Relaxed point defects in CaAl4S7 (Pmn21)

Each is one defect in a periodic cell, named by the atoms that it adds and removes. Nearby atoms may have rearranged, and its site needn't be the most stable one. Unless it was free, the lattice is the bulk crystal's, which may come from another functional.

Al in place of one S atom (Al33Ca8S55, charge +4, atomic moments summing to 0.4 μB), loosely relaxed in r2SCAN:
96
Lattice="0 -12.5269 0 0 -6.2635 12.1283 -15.1202 0 0" pbc="T T T"
S -13.399 -1.598 0.012
S -13.349 -7.935 0.139
S -11.24 -5.059 0.107
S -11.286 -11.367 0.152
S -7.584 -11.328 0.17
S -3.895 -11.315 0.232
S -1.804 -8.085 0.168
S -3.784 -5.139 0.195
S -7.528 -5.049 0.216
S -1.771 -1.401 0.394
Ca -0.297 -5.666 0.774
Al -0.743 -12.152 1.674
Al -10.587 -12.029 2.149
Al -13.351 -2.131 2.175
Al -1.853 -8.446 2.35
Al -13.315 -7.746 2.286
Al -11.284 -5.077 2.398
Al -3.915 -11.522 2.524
Al -3.801 -5.246 2.498
Al -1.911 -2.202 2.543
S -13.38 -4.3 2.729
S -1.854 -10.647 3.042
S -1.782 -4.352 2.951
S -11.349 -7.308 3.122
S -11.556 -13.681 3.204
S -0.009 -13.63 3.235
S -9.109 -10.952 3.244
S -3.705 -7.435 3.198
S -0.086 -7.37 3.247
S -9.315 -4.461 3.187
S -3.758 -13.672 3.304
S -5.791 -10.77 3.326
S -5.724 -4.504 3.281
Ca -7.482 -6.744 4.005
Ca -7.347 -13.137 4.247
Al -9.327 -4.069 5.393
Al -11.323 -13.556 5.54
Al -9.3 -10.43 5.462
Al -5.719 -10.346 5.541
Al -11.283 -7.303 5.453
Al -3.782 -7.349 5.519
Al -5.692 -4.116 5.5
Al -3.755 -13.581 5.636
S -9.304 -8.223 5.814
S -9.34 -14.439 5.967
S -5.762 -8.176 6.03
S -13.272 -8.031 6.136
S -11.228 -5.127 6.148
S -5.695 -14.512 6.16
S -13.333 -14.202 6.234
S -11.239 -11.371 6.189
S -1.816 -8.118 6.236
S -3.781 -5.171 6.249
S -7.546 -5.114 6.25
S -1.736 -14.257 6.285
S -3.809 -11.393 6.291
S -7.509 -11.387 6.379
Ca -0.05 -5.879 6.749
Ca -0.01 -12.001 7.173
Al -13.203 -8.483 8.325
Al -13.255 -14.621 8.42
Al -1.857 -8.512 8.436
Al -11.223 -5.237 8.424
Al -1.764 -14.698 8.481
Al -11.269 -11.455 8.51
Al -3.763 -5.265 8.544
Al -3.755 -11.514 8.59
S -13.242 -16.848 8.845
S -1.718 -16.91 8.968
S -13.278 -10.596 8.973
S -1.767 -10.622 9.111
S -15.078 -7.467 9.093
S -11.361 -13.642 9.228
S -11.369 -7.398 9.161
S -5.711 -17.087 9.321
S -9.316 -17.049 9.263
S -3.658 -13.703 9.277
S -5.708 -10.795 9.342
S -9.321 -10.722 9.294
S -3.644 -7.408 9.325
S -15.073 -13.724 9.351
Ca -7.551 -12.962 10.098
Ca -7.522 -6.749 10.097
Ca -14.84 -17.9 10.852
Al -9.363 -16.547 11.439
Al -11.356 -7.311 11.444
Al -5.774 -16.551 11.501
Al -11.316 -13.493 11.524
Al -9.331 -10.304 11.501
Al -5.691 -10.334 11.527
Al -3.789 -13.584 11.568
Al -3.829 -7.199 11.605
S -9.371 -14.413 12.047
S -5.791 -14.397 12.045
S -5.735 -8.17 12.11
S -9.398 -8.116 12.086

Al in place of one S atom (Al33Ca8S55, charge -2, atomic moments summing to 0.3 μB), relaxed in r2SCAN:
96
Lattice="0 -12.5269 0 0 -6.2635 12.1283 -15.1202 0 0" pbc="T T T"
S -3.906 -11.331 0.081
S -1.759 -7.882 0.123
S -3.869 -5.079 0.067
S -7.553 -4.989 0.113
S -1.79 -1.617 0.116
S -7.649 -11.219 0.153
S -13.236 -8.073 0.22
S -11.306 -5.136 0.156
S -13.422 -2.039 0.172
Ca -14.823 -12.076 1
Ca -14.98 -5.744 0.984
Al -1.786 -8.431 2.3
Al -1.798 -2.145 2.29
Al -11.401 -11.532 2.368
Al -3.78 -11.479 2.373
Al -13.262 -8.507 2.446
Al -3.774 -5.223 2.364
Al -13.311 -2.283 2.386
Al -11.323 -5.275 2.47
S -1.78 -10.603 2.8
S -1.787 -4.325 2.8
S -13.316 -4.425 2.996
S -3.679 -13.654 3.108
S -3.665 -7.392 3.104
S -5.756 -4.58 3.142
S -15.109 -13.741 3.197
S -11.471 -13.725 3.173
S -9.379 -10.937 3.237
S -5.768 -10.854 3.166
S -13.329 -10.601 3.172
S -11.368 -7.451 3.156
S -15.104 -7.433 3.156
S -9.336 -4.565 3.155
Ca -7.63 -13.053 4.031
Ca -7.617 -6.779 4.011
Al -5.771 -4.106 5.334
Al -11.35 -13.605 5.448
Al -3.768 -13.563 5.407
Al -9.388 -10.38 5.39
Al -5.748 -10.367 5.351
Al -3.763 -7.292 5.407
Al -9.479 -4.158 5.378
Al -11.321 -7.244 5.48
S -9.366 -14.496 5.901
S -5.751 -14.462 5.869
S -9.343 -8.218 5.912
S -5.744 -8.196 5.861
S -3.861 -11.393 6.145
S -3.889 -5.128 6.142
S -13.334 -14.235 6.243
S -1.792 -14.214 6.189
S -11.237 -11.444 6.222
S -7.545 -11.364 6.229
S -13.296 -8.066 6.164
S -1.783 -7.944 6.178
S -11.309 -5.142 6.153
S -7.575 -5.099 6.168
Ca -15.066 -12.035 7.011
Ca -14.936 -5.808 6.954
Al -13.301 -14.74 8.426
Al -1.814 -14.704 8.378
Al -3.768 -11.466 8.445
Al -13.266 -8.483 8.361
Al -1.791 -8.408 8.372
Al -3.808 -5.221 8.448
Al -11.353 -11.533 8.508
S -13.387 -16.901 8.884
S -1.81 -16.871 8.874
S -13.35 -10.648 8.93
S -1.781 -10.583 8.888
S -9.338 -17.074 9.158
S -5.787 -17.102 9.233
S -0.007 -13.706 9.225
S -3.687 -13.637 9.176
S -5.728 -10.747 9.213
S -11.387 -7.574 9.189
S -15.078 -7.443 9.188
S -3.674 -7.389 9.18
S -11.446 -13.697 9.252
S -9.405 -10.799 9.289
Al -11.414 -5.287 9.515
Ca -7.535 -12.906 10.024
Ca -7.749 -6.687 10.181
Al -5.806 -16.581 11.42
Al -9.478 -16.438 11.358
Al -5.741 -10.272 11.411
Al -3.749 -13.519 11.477
Al -9.443 -10.297 11.486
Al -11.544 -7.303 11.533
Al -3.772 -7.232 11.479
Al -11.277 -13.581 11.556
S -5.733 -14.401 11.927
S -9.193 -14.253 11.872
S -5.763 -8.113 11.95
Al -11.75 -17.329 12.057
S -9.481 -8.149 12.05

Al in place of one Ca atom (Al33Ca7S56, charge +1), loosely relaxed in r2SCAN:
96
Lattice="0 -12.5269 0 0 -6.2635 12.1283 -15.1202 0 0" pbc="T T T"
S -11.252 -11.279 0.096
S -3.868 -11.279 0.095
S -13.31 -8.009 0.075
S -1.81 -8.008 0.073
S -11.274 -5.138 0.094
S -3.846 -5.138 0.094
S -7.559 -4.978 0.139
S -7.56 -11.333 0.164
S -13.501 -1.275 0.358
S -1.618 -1.276 0.357
Ca 0 -5.851 0.868
Al -0.003 -12.295 1.702
Al -13.341 -8.516 2.238
Al -1.774 -8.511 2.237
Al -11.337 -11.573 2.362
Al -3.783 -11.578 2.359
Al -11.342 -5.31 2.387
Al -3.777 -5.312 2.386
Al -13.27 -2.205 2.408
Al -1.85 -2.205 2.407
S -13.452 -10.769 2.702
S -1.67 -10.765 2.698
S -13.343 -4.381 2.788
S -1.778 -4.381 2.789
S -15.117 -7.515 3.116
S -11.484 -7.495 3.119
S -3.635 -7.498 3.12
S -11.403 -13.71 3.174
S -3.717 -13.713 3.175
S -9.404 -10.848 3.178
S -5.712 -10.847 3.179
S -9.38 -4.646 3.183
S -5.738 -4.647 3.183
S 0 -13.798 3.38
Ca -7.559 -13.062 4.017
Ca -7.56 -6.819 4.013
Al -9.393 -10.378 5.374
Al -5.727 -10.377 5.375
Al -11.374 -7.343 5.434
Al -3.747 -7.343 5.434
Al -9.386 -4.142 5.374
Al -5.734 -4.141 5.374
Al -11.334 -13.596 5.49
Al -3.787 -13.596 5.491
S -9.35 -14.499 5.911
S -5.77 -14.499 5.913
S -9.38 -8.214 5.897
S -5.74 -8.214 5.898
S -13.324 -14.252 6.227
S -1.796 -14.251 6.227
S -11.269 -11.413 6.175
S -7.56 -11.37 6.19
S -3.85 -11.412 6.175
S -13.351 -7.997 6.213
S -1.769 -7.996 6.213
S -11.274 -5.169 6.167
S -3.846 -5.168 6.166
S -7.56 -5.134 6.197
Ca 0.001 -12.026 7.095
Ca 0.001 -5.755 7.116
Al -13.296 -14.713 8.423
Al -1.824 -14.713 8.423
Al -13.324 -8.46 8.404
Al -1.796 -8.459 8.405
Al -11.332 -11.483 8.481
Al -3.787 -11.483 8.481
Al -11.335 -5.24 8.472
Al -3.785 -5.24 8.472
S -13.307 -16.87 8.961
S -1.813 -16.87 8.96
S -13.321 -10.616 8.969
S -1.798 -10.616 8.968
S -9.344 -17.127 9.24
S -5.776 -17.128 9.24
S -11.402 -13.664 9.181
S -3.718 -13.663 9.181
S -9.373 -10.759 9.248
S -5.747 -10.759 9.248
S -11.472 -7.406 9.243
S -3.648 -7.405 9.243
S 0 -13.713 9.251
S 0 -7.471 9.275
Ca -7.56 -12.94 10.077
Ca -7.561 -6.782 10.143
Al -9.344 -16.582 11.416
Al -5.776 -16.581 11.416
Al -9.417 -10.302 11.445
Al -5.703 -10.301 11.444
Al -11.328 -13.567 11.474
Al -3.794 -13.567 11.474
Al -11.44 -7.157 11.516
Al -3.68 -7.157 11.516
S -9.331 -14.416 11.948
S -5.791 -14.414 11.949
S -9.508 -8.151 12.049
S -5.613 -8.149 12.049
